Relaxed structures from a DFT study of interstitial H in amorphous In-Ga oxide (In:Ga = 1:1)

They can include metastable forms and reference structures, such as a clean host or a free molecule. Learned potentials proposed many of the starting structures, and made any amorphous part.

A periodic cell (Ga36HIn36O108, charge +1), relaxed in r2SCAN:
181
Lattice="13.2311 0 0 0 13.2311 0 0 0 13.2311" pbc="T T T"
O 8.218 9.593 0.035
O 3.197 11.751 0.017
In 3.066 0.707 0.072
Ga 0.88 3.383 0.082
In 11.28 1.175 0.24
O 6.711 3.862 0.173
O 9.043 5.148 0.292
O 6.808 6.715 0.251
In 4.834 10.581 0.44
H 12.912 12.381 0.725
In 10.901 4.484 0.81
O 4.286 8.551 0.836
O 12.548 5.604 0.914
O 12.831 2.445 1.046
O 1.838 4.56 1.077
O 9.282 11.782 1.089
Ga 0.225 9.122 1.238
O 4.621 5.646 1.298
O 1.805 7.576 1.319
O 12.325 12.872 1.336
Ga 7.583 5.164 1.396
O 6.29 11.597 1.461
In 5.992 2.47 1.611
O 11.824 10.067 1.672
O 1.981 0.685 1.858
O 9.879 1.291 1.87
In 5.594 7.394 2.017
In 7.893 10.34 2.01
Ga 3.386 4.573 2.085
O 1.54 9.997 2.2
O 4.066 2.894 2.308
Ga 2.98 8.815 2.305
In 0.747 5.999 2.407
O 4.235 0.06 2.549
In 2.474 11.892 2.647
Ga 9.351 12.869 2.559
O 4.01 10.403 2.695
In 0.171 1.141 2.793
O 7.186 3.864 2.757
O 10.398 4.081 2.81
O 7.208 6.359 2.82
O 12.888 7.953 2.782
Ga 11.048 8.674 2.802
Ga 12.092 11.419 2.916
Ga 5.971 12.711 2.916
O 9.332 9.274 2.971
O 6.729 1.2 3.118
O 6.626 8.969 3.212
Ga 3.3 1.528 3.311
Ga 10.333 2.349 3.336
O 10.313 6.946 3.31
O 2.474 5.289 3.514
O 7.921 12.082 3.508
O 0.428 12.22 3.533
O 4.012 7.831 3.622
O 10.7 12.345 3.71
O 1.644 2.179 3.998
Ga 10.983 5.408 4.006
O 12.813 5.355 4.033
In 8.432 7.702 4.042
O 11.903 1.745 4.114
Ga 6.676 4.989 4.179
O 11.812 9.889 4.234
In 5.107 9.812 4.402
Ga 0.057 8.622 4.494
O 9.259 1.573 4.629
O 5.511 11.964 4.638
O 4.882 5.063 4.715
Ga 3.424 6.347 4.698
Ga 7.421 1.811 4.778
O 2.652 12.405 4.787
O 1.499 7.223 4.936
O 4.251 1.568 4.997
O 1.212 9.841 5.203
O 7.726 6.096 5.272
Ga 1.062 11.662 5.42
In 10.923 0.312 5.476
O 6.897 3.459 5.508
In 7.492 11.949 5.595
Ga 4.202 13.003 5.553
Ga 1.429 2.764 5.69
O 10.555 4.785 5.67
Ga 0.151 6.034 5.658
O 12.265 7.696 5.798
O 9.278 8.669 5.793
In 4.736 3.389 6.032
In 10.759 10.159 5.976
O 12.635 12.337 6.035
O 3.954 9.74 6.132
O 6.981 0.655 6.163
O 6.787 10.071 6.211
O 0.174 4.01 6.308
O 9.531 11.933 6.426
In 8.609 4.741 6.517
O 3.561 6.818 6.541
In 2.289 8.542 6.487
O 2.743 3.583 6.726
O 1.447 1.355 6.964
In 11.475 3.367 6.988
Ga 8.041 8.898 7.079
O 11.725 1.294 7.216
O 9.433 2.99 7.31
Ga 0.06 0.211 7.41
O 1.508 11.594 7.39
O 4.477 12.838 7.355
O 0.456 6.427 7.455
Ga 12.578 7.979 7.658
In 5.224 9.404 7.67
O 11.941 9.888 7.66
O 6.688 7.978 7.869
O 4.689 2.489 8.027
O 1.044 8.919 8.146
In 6.102 0.797 8.153
Ga 2.813 2.081 8.177
In 0.903 4.618 8.322
O 8.696 5.8 8.261
Ga 3.899 6.339 8.31
Ga 9.03 11.742 8.297
O 8.904 9.852 8.386
O 5.468 5.342 8.473
O 7.311 12.266 8.544
Ga 0.227 10.768 8.626
In 3.119 12.016 8.729
O 12.081 4.263 8.841
O 7.09 2.559 8.924
Ga 8.915 2.63 8.995
O 11.327 7.604 8.957
O 3.847 8.133 8.974
O 13.078 12.614 9.052
O 2.622 5.404 9.202
O 4.842 10.592 9.337
O 2.631 0.673 9.436
Ga 5.765 3.766 9.409
In 7.098 6.579 9.379
O 10.459 11.667 9.367
O 1.681 2.953 9.469
O 9.483 0.993 9.633
In 10.64 9.511 9.581
In 10.202 6.01 9.68
In 11.42 0.126 10.043
In 1.789 8.654 10.078
O 1.973 10.889 10.115
O 9.634 3.823 10.202
O 12.818 9.737 10.206
O 5.55 0.341 10.277
In 6.377 11.678 10.422
O 8.8 7.453 10.503
Ga 1.332 1.343 10.681
Ga 4.768 9.056 10.655
O 12.679 1.646 10.797
In 11.801 3.58 10.846
O 6.933 4.852 10.755
O 4.781 3.184 10.877
O 5.967 7.653 10.879
In 2.663 4.174 10.964
Ga 8.786 0.481 11.296
O 1.343 7.097 11.328
O 11.209 5.569 11.444
Ga 5.732 1.679 11.532
O 8.138 12.01 11.48
O 3.202 9.038 11.619
O 10.55 10.104 11.696
O 7.628 1.808 11.801
O 0.449 4.346 11.756
O 5.75 10.24 11.804
O 3.704 5.685 11.861
Ga 1.858 11.418 11.932
O 1.525 13.226 11.94
In 8.464 3.79 11.975
Ga 12.339 9.845 12.01
O 10.458 13.229 11.998
In 7.68 8.038 12.118
O 2.175 2.441 12.242
In 12.891 6.404 12.231
In 5.597 5.335 12.384
O 10.563 2.971 12.616
Ga 9.264 11.037 12.638
In 2.909 7.309 12.803
O 0.453 10.718 12.889
O 12.565 8.316 13.021
O 5.068 1.332 13.208

A periodic cell (Ga36HIn36O108, charge +1), relaxed in HSE06:
181
Lattice="13.2311 0 0 0 13.2311 0 0 0 13.2311" pbc="T T T"
O 8.174 9.565 0.025
In 3.094 0.726 0.075
Ga 0.897 3.37 0.076
O 3.156 11.752 0.056
O 6.715 3.83 0.184
In 11.288 1.186 0.253
O 9.024 5.142 0.3
O 6.765 6.679 0.256
In 4.793 10.581 0.445
H 12.845 12.319 0.681
In 10.894 4.529 0.801
O 4.28 8.537 0.84
O 12.523 5.668 0.912
O 12.865 2.403 1.026
O 1.804 4.514 1.148
O 9.259 11.738 1.072
O 1.81 7.521 1.332
Ga 0.19 9.042 1.304
O 12.311 12.845 1.322
Ga 7.558 5.156 1.401
O 4.648 5.581 1.354
O 6.26 11.55 1.485
In 5.985 2.467 1.635
O 11.813 10.023 1.697
O 2.001 0.676 1.849
O 9.861 1.266 1.851
In 5.563 7.362 2.034
In 7.87 10.314 2.006
Ga 3.373 4.551 2.121
O 1.547 9.981 2.091
O 4.064 2.873 2.327
Ga 2.966 8.79 2.293
In 0.742 5.962 2.421
Ga 9.355 12.835 2.527
O 4.236 0.038 2.553
In 2.463 11.876 2.612
O 3.969 10.382 2.705
In 0.19 1.116 2.762
O 7.183 3.861 2.759
O 10.43 4.068 2.795
O 7.195 6.353 2.825
O 12.883 7.932 2.818
Ga 11.024 8.67 2.853
Ga 12.099 11.417 2.887
Ga 5.969 12.7 2.916
O 9.295 9.237 2.958
O 6.727 1.188 3.121
O 6.598 8.95 3.22
Ga 3.299 1.499 3.315
Ga 10.332 2.33 3.304
O 10.306 6.94 3.342
O 2.47 5.282 3.546
O 7.925 12.07 3.493
O 0.444 12.189 3.5
O 3.991 7.81 3.616
O 10.699 12.323 3.683
O 11.903 1.703 4.045
O 1.642 2.146 3.998
Ga 10.979 5.393 4.01
O 12.805 5.364 4.047
In 8.412 7.683 4.044
Ga 6.677 4.968 4.188
O 11.79 9.872 4.255
In 5.087 9.809 4.381
Ga 0.04 8.607 4.531
O 9.275 1.578 4.619
O 5.519 11.943 4.633
O 4.889 5.055 4.737
Ga 3.427 6.337 4.717
Ga 7.437 1.797 4.779
O 2.661 12.389 4.771
O 4.254 1.543 4.995
O 1.479 7.218 4.976
O 1.219 9.832 5.178
O 7.739 6.068 5.264
In 10.942 0.295 5.424
Ga 1.083 11.651 5.416
O 6.895 3.436 5.501
Ga 4.209 12.981 5.548
In 7.505 11.941 5.571
Ga 1.43 2.758 5.68
O 10.562 4.78 5.676
Ga 0.139 6.028 5.678
O 12.25 7.695 5.828
O 9.245 8.662 5.788
In 4.746 3.356 6.008
In 10.734 10.12 5.989
O 12.678 12.362 6.007
O 3.978 9.697 6.119
O 7 0.633 6.158
O 6.798 10.103 6.25
O 0.186 4.005 6.309
O 9.541 11.915 6.411
In 8.631 4.77 6.54
In 2.289 8.553 6.486
O 3.539 6.813 6.551
O 2.764 3.553 6.706
O 1.436 1.366 6.96
In 11.477 3.374 6.996
O 11.707 1.308 7.135
Ga 8.037 8.92 7.096
O 9.439 3.037 7.342
Ga 0.033 0.252 7.381
O 1.542 11.534 7.385
O 4.487 12.836 7.35
O 0.391 6.393 7.482
O 11.947 9.896 7.647
Ga 12.569 7.969 7.684
In 5.228 9.414 7.672
O 6.693 8 7.885
O 4.714 2.494 8.008
In 6.114 0.801 8.149
Ga 2.834 2.092 8.147
O 1.04 8.891 8.144
In 0.904 4.607 8.327
O 8.682 5.815 8.287
Ga 3.891 6.359 8.321
Ga 9.042 11.754 8.284
O 8.945 9.865 8.374
O 5.456 5.367 8.522
Ga 0.23 10.779 8.597
O 7.34 12.301 8.58
In 3.116 12.028 8.72
O 12.117 4.196 8.847
O 7.099 2.566 8.936
Ga 8.922 2.654 9.019
O 11.296 7.634 8.974
O 3.839 8.156 8.965
O 13.066 12.625 8.999
O 2.613 5.415 9.201
O 4.862 10.609 9.324
O 2.636 0.687 9.383
Ga 5.777 3.774 9.415
In 7.075 6.595 9.397
O 10.463 11.701 9.369
O 1.729 2.973 9.465
O 9.525 1.031 9.649
In 10.678 9.564 9.571
In 10.166 6.051 9.717
In 11.449 0.14 10.056
In 1.792 8.684 10.074
O 1.995 10.908 10.127
O 9.636 3.851 10.229
O 12.827 9.775 10.192
O 5.565 0.366 10.278
In 6.378 11.712 10.431
O 8.754 7.41 10.548
Ga 1.373 1.395 10.651
Ga 4.765 9.109 10.655
O 12.716 1.665 10.764
O 6.922 4.865 10.785
O 4.801 3.2 10.888
In 11.81 3.594 10.856
O 5.966 7.72 10.869
In 2.664 4.207 10.963
Ga 8.815 0.484 11.291
O 1.351 7.106 11.303
O 11.242 5.599 11.421
Ga 5.754 1.693 11.538
O 8.152 12.019 11.479
O 3.198 9.04 11.613
O 10.543 10.086 11.692
O 7.653 1.812 11.793
O 0.45 4.361 11.777
O 5.693 10.32 11.809
O 1.657 0.068 11.887
O 3.687 5.673 11.934
Ga 1.833 11.485 11.926
O 10.491 0.042 11.992
In 8.459 3.795 11.982
Ga 12.347 9.921 12.005
In 7.646 7.991 12.144
O 2.21 2.49 12.243
In 12.91 6.426 12.224
In 5.572 5.27 12.414
O 10.601 3.003 12.634
Ga 9.229 10.989 12.626
In 2.889 7.337 12.787
O 0.325 10.981 12.818
O 12.689 8.383 12.969
O 5.084 1.34 13.212

A periodic cell (Ga36In36O108), relaxed in r2SCAN:
180
Lattice="13.2311 0 0 0 13.2311 0 0 0 13.2311" pbc="T T T"
O 8.221 9.634 0.012
O 3.194 11.752 0.041
In 3.047 0.703 0.075
Ga 0.873 3.409 0.072
O 6.734 3.867 0.186
O 6.87 6.713 0.243
In 11.261 1.084 0.309
O 9.119 5.069 0.336
In 4.837 10.585 0.452
In 10.98 4.32 0.849
O 4.307 8.545 0.825
O 12.553 5.562 0.913
O 12.77 2.563 1.041
O 1.875 4.592 1.021
O 9.298 11.807 1.099
Ga 0.247 9.143 1.195
O 4.651 5.653 1.282
O 1.814 7.587 1.293
Ga 7.643 5.152 1.41
O 6.296 11.619 1.452
O 12.265 13.046 1.544
In 5.996 2.48 1.619
O 11.85 10.102 1.635
O 1.983 0.739 1.867
O 9.774 1.334 1.91
In 5.627 7.401 2.005
In 7.9 10.362 1.997
Ga 3.4 4.586 2.058
O 1.55 9.986 2.227
O 4.073 2.91 2.318
Ga 2.993 8.816 2.292
In 0.748 6.013 2.386
O 4.219 0.055 2.55
In 2.452 11.898 2.641
Ga 9.359 12.88 2.594
O 4.022 10.41 2.68
Ga 12.098 11.571 2.747
In 0.123 1.162 2.779
O 7.199 3.865 2.774
O 10.39 4.083 2.849
O 7.235 6.362 2.816
O 12.906 7.956 2.752
Ga 11.076 8.718 2.779
O 9.335 9.257 2.905
Ga 5.957 12.713 2.919
O 6.695 1.207 3.137
O 6.635 8.98 3.207
Ga 3.269 1.535 3.289
O 10.347 6.972 3.341
Ga 10.297 2.353 3.381
O 2.484 5.301 3.478
O 7.904 12.087 3.512
O 4.028 7.83 3.606
O 0.446 12.199 3.559
O 10.665 12.286 3.768
O 1.612 2.187 3.993
O 12.833 5.345 4.023
Ga 11.002 5.424 4.015
In 8.466 7.715 4.037
O 11.873 1.779 4.173
Ga 6.682 5.002 4.181
O 11.823 9.869 4.2
In 5.104 9.813 4.394
Ga 0.049 8.628 4.468
O 5.501 11.964 4.641
O 9.23 1.572 4.675
O 4.884 5.071 4.708
Ga 3.42 6.353 4.684
Ga 7.396 1.816 4.789
O 2.653 12.376 4.794
O 1.525 7.208 4.925
O 4.22 1.572 4.987
O 1.196 9.819 5.234
O 7.745 6.104 5.269
Ga 1.032 11.646 5.382
In 10.916 0.316 5.487
O 6.887 3.468 5.519
Ga 4.187 13.007 5.548
Ga 0.173 6.027 5.649
In 7.48 11.96 5.596
Ga 1.414 2.756 5.689
O 10.566 4.789 5.68
O 12.287 7.662 5.776
O 9.289 8.736 5.775
In 10.79 10.246 5.911
In 4.723 3.388 6.02
O 12.596 12.298 6.047
O 3.955 9.717 6.127
O 6.941 0.659 6.168
O 6.779 10.082 6.215
O 0.174 4.013 6.314
O 9.505 11.948 6.445
In 8.617 4.735 6.511
O 3.569 6.803 6.54
In 2.286 8.522 6.491
O 2.736 3.577 6.716
O 1.433 1.349 6.962
In 11.479 3.347 6.976
Ga 8.053 8.92 7.068
O 11.733 1.276 7.234
O 9.433 2.982 7.31
Ga 0.066 0.174 7.412
O 1.48 11.613 7.378
O 4.459 12.842 7.353
O 0.476 6.431 7.453
Ga 12.568 7.975 7.629
O 11.921 9.876 7.632
In 5.229 9.381 7.662
O 6.709 7.963 7.839
O 4.682 2.493 8.02
O 1.039 8.921 8.145
In 6.08 0.803 8.16
Ga 2.807 2.08 8.167
In 0.891 4.621 8.334
O 8.695 5.779 8.264
Ga 3.9 6.334 8.314
Ga 9.014 11.74 8.307
O 8.853 9.854 8.429
O 5.474 5.348 8.489
Ga 0.201 10.748 8.601
O 7.301 12.286 8.552
In 3.103 12.004 8.715
O 12.068 4.255 8.835
O 7.088 2.557 8.928
O 11.316 7.592 8.925
Ga 8.913 2.621 8.995
O 3.858 8.127 8.967
O 13.069 12.584 9.059
O 2.619 5.404 9.205
O 4.851 10.587 9.321
O 2.626 0.667 9.422
Ga 5.781 3.777 9.427
In 7.114 6.588 9.377
O 10.458 11.655 9.354
O 1.687 2.953 9.463
O 9.489 0.99 9.644
In 10.624 9.497 9.565
In 10.22 5.983 9.661
In 11.419 0.101 10.058
In 1.764 8.666 10.091
O 1.983 10.879 10.111
O 9.63 3.809 10.202
O 12.8 9.712 10.188
O 5.534 0.344 10.285
In 6.37 11.683 10.421
O 8.83 7.451 10.495
Ga 4.775 9.061 10.645
Ga 1.335 1.325 10.675
O 12.689 1.628 10.76
In 11.798 3.547 10.846
O 6.947 4.855 10.764
O 4.782 3.183 10.878
O 6.001 7.68 10.872
In 2.67 4.17 10.965
Ga 8.785 0.486 11.303
O 1.316 7.11 11.344
O 11.21 5.534 11.421
Ga 5.726 1.678 11.541
O 8.129 12.018 11.479
O 3.215 9.02 11.603
O 0.457 4.348 11.728
O 10.555 10.11 11.684
O 7.621 1.808 11.804
O 3.732 5.691 11.836
O 5.727 10.261 11.804
Ga 1.878 11.391 11.941
O 1.536 13.195 11.921
In 8.492 3.777 11.994
Ga 12.33 9.775 12.004
O 10.444 13.179 12.007
In 7.718 8.056 12.11
O 2.156 2.428 12.237
In 12.864 6.389 12.242
In 5.622 5.346 12.401
O 10.56 2.874 12.593
Ga 9.296 11.078 12.634
In 2.912 7.3 12.787
O 0.586 10.457 12.827
O 12.457 8.263 13.059
O 5.054 1.346 13.216

A periodic cell (Ga36In36O108), relaxed in HSE06:
180
Lattice="13.2311 0 0 0 13.2311 0 0 0 13.2311" pbc="T T T"
O 8.193 9.607 0.001
O 3.192 11.76 0.04
In 3.044 0.706 0.071
Ga 0.879 3.415 0.069
O 6.724 3.839 0.194
O 6.831 6.683 0.246
In 11.274 1.113 0.306
O 9.093 5.062 0.34
In 4.819 10.589 0.461
In 10.964 4.362 0.844
O 4.309 8.541 0.828
O 12.55 5.575 0.902
O 12.794 2.548 1.03
O 1.856 4.569 1.067
O 9.281 11.773 1.083
Ga 0.233 9.152 1.198
O 4.671 5.608 1.322
O 1.821 7.567 1.287
Ga 7.611 5.143 1.411
O 6.284 11.584 1.474
O 12.274 13.061 1.524
In 5.982 2.474 1.637
O 11.851 10.099 1.661
O 2.001 0.725 1.866
O 9.771 1.314 1.889
In 5.603 7.38 2.018
In 7.891 10.34 1.994
Ga 3.389 4.575 2.084
O 1.563 9.984 2.183
O 4.07 2.901 2.34
Ga 2.985 8.802 2.282
In 0.743 6.013 2.386
O 4.221 0.037 2.57
In 2.454 11.888 2.645
Ga 9.36 12.859 2.562
O 4.006 10.398 2.683
Ga 12.112 11.595 2.716
In 0.143 1.167 2.752
O 7.182 3.862 2.771
O 10.413 4.069 2.838
O 7.218 6.355 2.818
O 12.91 7.964 2.759
Ga 11.072 8.72 2.8
O 9.314 9.211 2.873
Ga 5.958 12.704 2.921
O 6.698 1.197 3.135
O 6.62 8.966 3.211
Ga 3.273 1.517 3.297
Ga 10.3 2.333 3.354
O 10.351 6.962 3.356
O 2.478 5.313 3.492
O 7.914 12.076 3.5
O 0.459 12.186 3.541
O 4.014 7.818 3.6
O 10.674 12.283 3.732
O 1.618 2.16 4.002
Ga 11.006 5.409 4.014
O 12.834 5.363 4.027
In 8.462 7.686 4.023
O 11.877 1.75 4.12
Ga 6.674 4.98 4.19
O 11.791 9.841 4.231
In 5.096 9.809 4.375
Ga 0.033 8.619 4.487
O 5.51 11.947 4.639
O 9.242 1.57 4.662
O 4.883 5.064 4.731
Ga 3.419 6.35 4.697
Ga 7.409 1.802 4.79
O 2.661 12.36 4.797
O 4.224 1.551 4.992
O 1.511 7.21 4.953
O 1.194 9.815 5.218
O 7.755 6.074 5.255
In 10.941 0.296 5.438
Ga 1.042 11.64 5.381
O 6.879 3.446 5.511
Ga 4.197 12.989 5.549
In 7.492 11.951 5.574
Ga 1.418 2.746 5.69
O 10.575 4.785 5.681
Ga 0.165 6.027 5.662
O 12.283 7.662 5.802
O 9.247 8.709 5.766
In 10.753 10.178 5.929
In 4.727 3.361 6.007
O 12.64 12.332 6.033
O 3.979 9.675 6.11
O 6.96 0.637 6.165
O 0.182 4.001 6.311
O 6.787 10.108 6.25
O 9.514 11.918 6.422
In 8.639 4.766 6.526
O 3.544 6.8 6.548
In 2.284 8.536 6.483
O 2.75 3.552 6.709
O 1.431 1.352 6.972
In 11.479 3.355 6.98
Ga 8.04 8.929 7.079
O 11.712 1.291 7.167
O 9.436 3.029 7.335
Ga 0.037 0.218 7.397
O 1.512 11.555 7.384
O 4.464 12.84 7.357
O 0.424 6.394 7.473
O 11.927 9.882 7.621
Ga 12.565 7.959 7.653
In 5.226 9.388 7.665
O 6.703 7.981 7.859
O 4.695 2.487 8.009
O 1.034 8.892 8.141
In 6.09 0.805 8.157
Ga 2.822 2.08 8.163
In 0.894 4.602 8.333
O 8.681 5.798 8.28
Ga 3.884 6.346 8.32
Ga 9.018 11.745 8.284
O 8.895 9.86 8.405
O 5.455 5.364 8.531
Ga 0.206 10.758 8.572
O 7.326 12.314 8.582
In 3.097 12.016 8.714
O 12.099 4.196 8.835
O 7.09 2.565 8.934
O 11.287 7.623 8.939
Ga 8.915 2.648 9.012
O 3.844 8.143 8.957
O 13.056 12.596 9.019
O 2.603 5.415 9.212
O 4.876 10.594 9.315
O 10.453 11.693 9.343
O 2.627 0.671 9.412
Ga 5.787 3.783 9.438
In 7.087 6.595 9.392
O 1.72 2.961 9.464
In 10.664 9.556 9.544
O 9.518 1.032 9.661
In 10.182 6.027 9.693
In 11.433 0.117 10.063
In 1.796 8.685 10.071
O 2.01 10.886 10.122
O 9.622 3.841 10.223
O 12.804 9.753 10.17
O 5.55 0.363 10.287
In 6.377 11.714 10.43
O 8.78 7.401 10.538
Ga 1.348 1.346 10.672
O 12.705 1.647 10.734
Ga 4.788 9.11 10.651
In 11.804 3.565 10.846
O 6.924 4.861 10.79
O 4.788 3.189 10.886
O 6.004 7.735 10.864
In 2.667 4.181 10.963
Ga 8.807 0.494 11.302
O 1.309 7.158 11.339
O 11.245 5.559 11.39
O 8.146 12.029 11.479
Ga 5.734 1.686 11.552
O 3.227 9.021 11.594
O 0.469 4.365 11.734
O 10.558 10.118 11.67
O 7.633 1.812 11.802
O 5.696 10.329 11.811
O 3.708 5.674 11.895
Ga 1.874 11.407 11.943
O 1.56 13.213 11.91
In 8.48 3.781 11.997
Ga 12.337 9.786 11.988
O 10.472 13.229 12
In 7.691 8.015 12.135
O 2.161 2.442 12.235
In 12.879 6.404 12.24
In 5.593 5.296 12.429
O 10.587 2.914 12.603
Ga 9.268 11.038 12.624
In 2.901 7.327 12.769
O 0.567 10.49 12.818
O 12.472 8.28 13.046
O 5.044 1.352 13.219

A periodic cell (Ga36HIn36O108, charge +1), relaxed in r2SCAN:
181
Lattice="13.2311 0 0 0 13.2311 0 0 0 13.2311" pbc="T T T"
O 8.146 9.611 0.035
In 3.14 0.762 0.11
Ga 0.914 3.367 0.079
O 3.149 11.747 0.075
H 13.15 11.861 0.111
O 6.768 3.85 0.203
In 11.288 1.089 0.298
O 9.129 5.1 0.335
O 6.856 6.688 0.263
In 4.812 10.582 0.463
In 11.005 4.381 0.826
O 4.301 8.537 0.846
O 12.518 5.707 0.93
O 12.797 2.532 1.046
O 1.844 4.559 1.09
O 9.297 11.761 1.106
O 4.634 5.636 1.299
Ga 7.66 5.149 1.423
O 1.827 7.51 1.376
Ga 0.229 8.949 1.363
O 12.386 12.908 1.366
O 6.275 11.594 1.478
In 6.029 2.472 1.637
O 11.858 10.005 1.651
O 1.997 0.731 1.849
O 9.826 1.291 1.888
In 5.616 7.377 2.024
O 1.583 10.006 1.981
In 7.873 10.339 2.027
Ga 3.403 4.564 2.095
O 4.08 2.88 2.29
Ga 2.995 8.806 2.3
In 0.755 5.925 2.438
O 4.231 0.058 2.53
In 2.461 11.897 2.608
Ga 9.348 12.857 2.582
In 0.145 1.114 2.743
O 3.985 10.397 2.721
Ga 12.107 11.526 2.713
O 7.23 3.854 2.787
O 10.42 4.072 2.824
O 7.233 6.35 2.832
O 12.892 7.891 2.839
Ga 11.036 8.692 2.868
Ga 5.962 12.711 2.93
O 9.309 9.252 2.95
O 6.726 1.193 3.145
O 6.614 8.96 3.23
Ga 3.279 1.528 3.298
Ga 10.325 2.34 3.35
O 10.324 6.955 3.371
O 2.495 5.248 3.541
O 7.915 12.072 3.525
O 0.454 12.153 3.516
O 4.013 7.818 3.629
O 10.705 12.282 3.705
O 1.617 2.168 3.982
Ga 10.989 5.4 4.027
O 11.901 1.724 4.109
O 12.819 5.313 4.058
In 8.433 7.702 4.067
Ga 6.697 4.984 4.196
O 11.816 9.836 4.243
In 5.095 9.807 4.42
O 9.265 1.557 4.649
Ga 0.031 8.584 4.553
O 5.505 11.96 4.643
O 4.9 5.058 4.717
Ga 3.432 6.338 4.711
Ga 7.432 1.807 4.795
O 2.648 12.389 4.775
O 4.237 1.564 4.982
O 1.509 7.179 4.97
O 1.238 9.799 5.173
O 7.74 6.09 5.294
Ga 1.05 11.625 5.371
In 10.939 0.289 5.454
O 6.909 3.454 5.525
Ga 4.188 13 5.545
In 7.484 11.951 5.614
Ga 1.42 2.746 5.676
O 10.561 4.761 5.687
Ga 0.169 5.987 5.688
O 12.263 7.624 5.83
O 9.284 8.705 5.794
In 4.743 3.376 6.02
In 10.773 10.208 5.956
O 12.623 12.282 6.028
O 6.977 0.656 6.175
O 3.948 9.735 6.155
O 6.776 10.075 6.219
O 0.185 4.002 6.329
O 9.529 11.938 6.449
In 8.62 4.73 6.54
In 2.293 8.521 6.506
O 3.594 6.818 6.555
O 2.748 3.555 6.71
O 1.439 1.342 6.948
In 11.484 3.337 6.997
Ga 8.042 8.911 7.077
O 11.742 1.265 7.194
O 9.443 2.978 7.329
O 4.478 12.845 7.344
Ga 0.072 0.174 7.391
O 1.492 11.56 7.372
O 0.487 6.416 7.488
Ga 12.575 7.946 7.676
In 5.228 9.383 7.683
O 11.918 9.849 7.662
O 6.699 7.961 7.849
O 4.709 2.502 8.022
Ga 2.833 2.077 8.142
In 6.101 0.805 8.158
O 1.037 8.913 8.165
In 0.914 4.605 8.346
O 8.712 5.796 8.28
Ga 3.927 6.343 8.326
Ga 9.04 11.738 8.325
O 8.871 9.849 8.416
O 5.501 5.36 8.507
Ga 0.184 10.735 8.597
O 7.32 12.278 8.555
In 3.11 11.993 8.688
O 7.109 2.557 8.945
O 12.096 4.234 8.855
Ga 8.934 2.608 9.014
O 11.355 7.575 8.999
O 3.849 8.132 8.998
O 13.072 12.572 9.031
O 2.658 5.379 9.19
O 4.833 10.599 9.324
O 2.631 0.659 9.372
Ga 5.808 3.785 9.431
In 7.124 6.604 9.393
O 10.463 11.622 9.408
O 1.732 2.957 9.477
O 9.518 0.969 9.637
In 10.592 9.453 9.601
In 10.222 5.972 9.693
In 11.449 0.09 10.063
In 1.76 8.641 10.11
O 2.003 10.888 10.143
O 9.662 3.804 10.215
O 12.824 9.736 10.236
O 5.551 0.361 10.28
In 6.361 11.692 10.418
O 8.858 7.481 10.505
Ga 1.385 1.389 10.64
Ga 4.749 9.074 10.671
O 12.728 1.619 10.769
O 6.987 4.875 10.782
O 4.834 3.207 10.906
In 11.82 3.541 10.863
O 6.016 7.726 10.871
In 2.695 4.211 10.975
Ga 8.815 0.467 11.301
O 1.389 7 11.295
Ga 5.779 1.689 11.534
O 11.23 5.552 11.457
O 8.125 12.011 11.485
O 3.176 9.018 11.644
O 10.496 10.026 11.738
O 7.67 1.807 11.796
O 0.451 4.333 11.767
O 3.767 5.715 11.85
O 5.664 10.31 11.808
O 1.703 0.095 11.902
Ga 1.933 11.53 11.879
In 8.518 3.778 12.005
Ga 12.288 9.897 12.016
O 10.474 13.181 12.004
In 7.723 8.01 12.132
In 12.913 6.399 12.222
O 2.244 2.502 12.264
In 5.634 5.296 12.416
O 10.59 2.897 12.613
Ga 9.225 11.032 12.649
O 0.228 11.178 12.681
In 2.913 7.286 12.827
O 12.855 8.424 12.93
O 5.139 1.331 13.22
